Relaxed surfaces of Zr3C (R-3m)

Miller indices refer to the conventional cell with roughly a = 3.3 Å, c = 24.2 Å. A slab's termination, or an adsorbate's site, needn't be the most stable one. Unless it was free, the lattice is the bulk crystal's, which may come from another functional.

A (0001) slab (4 C and 12 Zr atoms), relaxed in r2SCAN with the first 8 atoms held:
16
Lattice="3.2864 0 0 0 5.6922 0 0 0 28.4226" pbc="T T F"
Zr 0 0.005 6.306
Zr 1.643 2.851 6.305
C 0 1.902 7.522
C 1.643 4.748 7.523
Zr 1.643 0.953 8.866
Zr 0 3.799 8.867
Zr 0 0 11.597
Zr 1.643 2.846 11.597
Zr 0 1.888 14.346
Zr 1.643 4.742 14.348
C 1.643 0.942 15.635
C 0 3.791 15.625
Zr 1.643 2.843 16.973
Zr 0 5.683 17.002
Zr 0 1.97 19.562
Zr 1.643 4.666 19.603

A (0001) slab (4 C and 12 Zr atoms), relaxed in r2SCAN with the first 8 atoms held:
16
Lattice="3.2864 0 0 0 5.6922 0 0 0 28.4226" pbc="T T F"
Zr 1.643 4.666 6.32
Zr 0 1.977 6.365
Zr 0 5.689 8.936
Zr 1.643 2.848 8.962
C 1.643 0.949 10.288
C 0 3.795 10.288
Zr 0 1.897 11.597
Zr 1.643 4.744 11.597
Zr 0 0 14.326
Zr 1.643 2.846 14.326
Zr 1.643 0.953 17.057
Zr 0 3.799 17.056
C 0 1.902 18.4
C 1.643 4.748 18.4
Zr 0 0.005 19.617
Zr 1.643 2.851 19.617

A (0001) slab with H added as an adsorbate (8 C, 1 H and 24 Zr atoms), relaxed in r2SCAN with the first 16 atoms held:
33
Lattice="3.2864 5.6922 0 -3.2864 5.6922 0 0 0 28.4226" pbc="T T F"
Zr -1.643 4.666 6.32
Zr 1.643 4.666 6.32
Zr 0 1.977 6.365
Zr 0 7.669 6.365
Zr 0 5.689 8.936
Zr 0 11.382 8.936
Zr -1.643 2.848 8.962
Zr 1.643 2.848 8.962
C 0 3.795 10.288
C -1.643 6.641 10.288
C 1.643 6.641 10.288
C 0 9.487 10.288
Zr 0 1.897 11.597
Zr -1.643 4.744 11.597
Zr 1.643 4.744 11.597
Zr 0 7.59 11.597
Zr -1.622 2.86 14.332
Zr 1.622 2.86 14.332
Zr 0 5.664 14.327
Zr 0 11.38 14.332
Zr 0 3.797 17.066
Zr -1.638 6.647 17.069
Zr 1.638 6.647 17.069
Zr 0 9.483 17.069
C 0 1.9 18.409
C -1.643 4.746 18.409
C 1.643 4.746 18.409
C 0 7.592 18.389
Zr 0 0.003 19.612
Zr -1.638 2.852 19.633
Zr 1.638 2.852 19.633
Zr 0 5.689 19.633
H 0 3.798 20.643

A (0001) slab with H added as an adsorbate (8 C, 1 H and 24 Zr atoms), relaxed in r2SCAN with the first 16 atoms held:
33
Lattice="3.2864 5.6922 0 -3.2864 5.6922 0 0 0 28.4226" pbc="T T F"
Zr 0 0.005 6.306
Zr -1.643 2.851 6.305
Zr 1.643 2.851 6.305
Zr 0 5.697 6.306
C 0 1.902 7.522
C -1.643 4.748 7.523
C 1.643 4.748 7.523
C 0 7.594 7.522
Zr 0 3.799 8.867
Zr -1.643 6.646 8.866
Zr 1.643 6.646 8.866
Zr 0 9.491 8.867
Zr 0 0 11.597
Zr -1.643 2.846 11.597
Zr 1.643 2.846 11.597
Zr 0 5.692 11.597
Zr 0.001 1.889 14.338
Zr -1.643 4.739 14.339
Zr 1.643 4.737 14.344
Zr -0.001 7.581 14.338
C 0 3.788 15.63
C -1.643 6.633 15.633
C 1.643 6.634 15.632
C 0 9.48 15.63
Zr -3.283 5.686 16.98
Zr -0.003 5.686 16.98
Zr -1.643 8.527 16.977
Zr 1.643 8.532 16.962
Zr 1.643 4.716 19.549
Zr -0.082 1.944 19.615
Zr -1.643 4.635 19.623
Zr 0.082 7.636 19.615
H 1.643 8.522 20.717
